Relaxed crystal structures

EuThN2 (R-3m), relaxed in r2SCAN:
{"group": "R-3m", "cell": {"a": 3.681, "c": 17.841}, "sites": [["Eu", "3a", 0, 0, 0], ["Th", "3b", 0, 0, 0.5], ["N", "6c", 0, 0, 0.2412]]}

InHf3N2 (P63/mmc), no spin, relaxed in r2SCAN:
{"group": "P6_3/mmc", "cell": {"a": 3.199, "c": 20.277}, "sites": [["Hf", "2a", 0, 0, 0], ["Hf", "4f", "1/3", "2/3", 0.1287], ["In", "2b", 0, 0, 0.25], ["N", "4f", "1/3", "2/3", 0.5632]]}

In3Zr4N3 (R-3m), relaxed in r2SCAN:
{"group": "R-3m", "cell": {"a": 3.28, "c": 53.413}, "sites": [["Zr", "6c", 0, 0, 0.3079], ["Zr", "6c", 0, 0, 0.0729], ["In", "6c", 0, 0, 0.2145], ["In", "3b", 0, 0, 0.5], ["N", "3a", 0, 0, 0], ["N", "6c", 0, 0, 0.3822]]}

Sc2In2Zr3N4 (R-3m), relaxed in r2SCAN:
{"group": "R-3m", "cell": {"a": 3.249, "c": 53.686}, "sites": [["Zr", "3a", 0, 0, 0], ["Zr", "6c", 0, 0, 0.4288], ["Sc", "6c", 0, 0, 0.2843], ["In", "6c", 0, 0, 0.1912], ["N", "6c", 0, 0, 0.3568], ["N", "6c", 0, 0, 0.0724]]}

Sc2In2Zr3N4 (R-3m), no spin, relaxed in r2SCAN:
{"group": "R-3m", "cell": {"a": 3.267, "c": 53.286}, "sites": [["Zr", "3a", 0, 0, 0], ["Sc", "6c", 0, 0, 0.4291], ["Zr", "6c", 0, 0, 0.2841], ["In", "6c", 0, 0, 0.1907], ["N", "6c", 0, 0, 0.3575], ["N", "6c", 0, 0, 0.0747]]}

In3Zr4N3 (P-6m2), no spin, relaxed in r2SCAN:
{"group": "P-6m2", "cell": {"a": 3.256, "c": 18.42}, "sites": [["N", "1a", 0, 0, 0], ["Zr", "2h", "1/3", "2/3", 0.0788], ["N", "2i", "2/3", "1/3", 0.1469], ["Zr", "2g", 0, 0, 0.2165], ["In", "2h", "1/3", "2/3", 0.352], ["In", "1f", "2/3", "1/3", 0.5]]}

InZr4N3 (P-6m2), no spin, relaxed in r2SCAN:
{"group": "P-6m2", "cell": {"a": 3.245, "c": 12.99}, "sites": [["N", "1a", 0, 0, 0], ["Zr", "2h", "1/3", "2/3", 0.1116], ["N", "2i", "2/3", "1/3", 0.2088], ["Zr", "2g", 0, 0, 0.3074], ["In", "1d", "1/3", "2/3", 0.5]]}

MgInZr4N3 (P3m1), relaxed in r2SCAN:
{"group": "P3m1", "cell": {"a": 3.257, "c": 15.471}, "sites": [["N", "1a", 0, 0, 0], ["Zr", "1b", "1/3", "2/3", 0.0876], ["N", "1c", "2/3", "1/3", 0.1702], ["Zr", "1a", 0, 0, 0.252], ["In", "1b", "1/3", "2/3", 0.4151], ["Mg", "1c", "2/3", "1/3", 0.5777], ["Zr", "1a", 0, 0, 0.7475], ["N", "1b", "1/3", "2/3", 0.8295], ["Zr", "1c", "2/3", "1/3", 0.9119]]}

In3Hf4N3 (R-3m), relaxed in r2SCAN:
{"group": "R-3m", "cell": {"a": 3.228, "c": 53.791}, "sites": [["Hf", "6c", 0, 0, 0.3083], ["Hf", "6c", 0, 0, 0.0717], ["In", "6c", 0, 0, 0.2162], ["In", "3b", 0, 0, 0.5], ["N", "3a", 0, 0, 0], ["N", "6c", 0, 0, 0.3811]]}

Mg2NbN3 (Immm), relaxed in r2SCAN:
{"group": "Immm", "cell": {"a": 3.095, "b": 9.317, "c": 4.292}, "sites": [["Nb", "2a", 0, 0, 0], ["Mg", "4g", 0, 0.3317, 0], ["N", "2c", 0.5, 0.5, 0], ["N", "4h", 0, 0.3457, 0.5]]}
